Relaxed structures: GaSb/In0.0625Al0.9375As on In0.55Ga0.45As(001)

Each layer is strained to the substrate's lattice, and an alloy is one quasirandom cell.

Bulk In0.0625Al0.9375As, strained in its (001) plane (In0.0625Al0.9375As), relaxed in r2SCAN+rVV10:
{"group": "P-4m2", "cell": {"a": 8.33, "c": 10.971}, "sites": [["Al", "1b", 0.5, 0.5, 0], ["Al", "1c", 0.5, 0.5, 0.5], ["Al", "1d", 0, 0, 0.5], ["Al", "2g", 0, 0.5, 0.4995], ["Al", "2g", 0, 0.5, 0.9998], ["Al", "8l", 0.2517, 0.2518, 0.2522], ["As", "4j", 0, 0.2499, 0.3749], ["As", "4j", 0, 0.2617, 0.8672], ["As", "4k", 0.25, 0.5, 0.1252], ["As", "4k", 0.2513, 0.5, 0.6228], ["In", "1a", 0, 0, 0]]}

A superlattice of the two layers (22 Al, 24 As, 24 Ga, 2 In and 24 Sb atoms), relaxed in r2SCAN:
96
Lattice="8.3297 0 0 0 8.3297 0 0 0 35.3858" pbc="T T T"
Ga 0 0 0.772
Ga 4.165 0 0.786
Ga 0 4.165 0.779
Ga 4.165 4.165 0.826
Sb 2.079 0 2.358
Sb 6.251 0 2.358
Sb 2.071 4.165 2.374
Sb 6.259 4.165 2.374
Ga 2.079 2.079 3.936
Ga 6.251 2.079 3.936
Ga 2.079 6.251 3.936
Ga 6.251 6.251 3.936
Sb 0 2.08 5.514
Sb 4.165 2.082 5.508
Sb 0 6.25 5.514
Sb 4.165 6.248 5.508
Ga 0 0 7.086
Ga 4.165 0 7.085
Ga 0 4.165 7.085
Ga 4.165 4.165 7.085
Sb 2.08 0 8.657
Sb 6.25 0 8.657
Sb 2.082 4.165 8.662
Sb 6.248 4.165 8.662
Ga 2.078 2.079 10.234
Ga 6.251 2.079 10.234
Ga 2.078 6.25 10.234
Ga 6.251 6.25 10.234
Sb 0 2.082 11.817
Sb 4.165 2.071 11.799
Sb 0 6.248 11.817
Sb 4.165 6.259 11.799
Ga 4.165 4.165 13.345
Ga 0 0 13.398
Ga 4.165 0 13.392
Ga 0 4.165 13.395
Sb 2.108 4.165 14.938
Sb 6.222 4.165 14.938
Sb 2.086 0 14.972
Sb 6.244 0 14.972
Ga 2.109 2.097 16.529
Ga 6.221 2.097 16.529
Ga 2.109 6.233 16.529
Ga 6.221 6.233 16.529
Sb 0 2.175 18.049
Sb 0 6.154 18.049
Sb 4.165 2.08 18.144
Sb 4.165 6.25 18.144
In 0 0 19.721
Al 4.165 4.165 19.748
Al 4.165 0 19.759
Al 0 4.165 19.752
As 2.083 4.165 21.124
As 6.247 4.165 21.124
As 2.17 0 21.202
As 6.16 0 21.202
Al 2.095 2.095 22.514
Al 6.235 2.095 22.514
Al 2.095 6.235 22.514
Al 6.235 6.235 22.514
As 0 2.082 23.857
As 4.165 2.093 23.879
As 0 6.248 23.857
As 4.165 6.236 23.879
Al 0 0 25.225
Al 4.165 0 25.228
Al 0 4.165 25.221
Al 4.165 4.165 25.224
As 2.082 0 26.591
As 6.248 0 26.591
As 2.093 4.165 26.568
As 6.237 4.165 26.568
Al 2.097 2.096 27.935
Al 6.232 2.096 27.935
Al 2.097 6.234 27.935
Al 6.232 6.234 27.935
As 0 2.177 29.242
As 0 6.153 29.242
As 4.165 2.082 29.324
As 4.165 6.248 29.324
In 0 0 30.704
Al 4.165 0 30.698
Al 0 4.165 30.691
Al 4.165 4.165 30.691
As 2.084 4.165 32.06
As 6.246 4.165 32.06
As 2.185 0 32.156
As 6.145 0 32.156
Al 2.101 2.103 33.454
Al 6.229 2.103 33.454
Al 2.101 6.227 33.454
Al 6.229 6.227 33.454
As 0 2.085 34.78
As 4.165 2.105 34.824
As 0 6.245 34.78
As 4.165 6.224 34.824
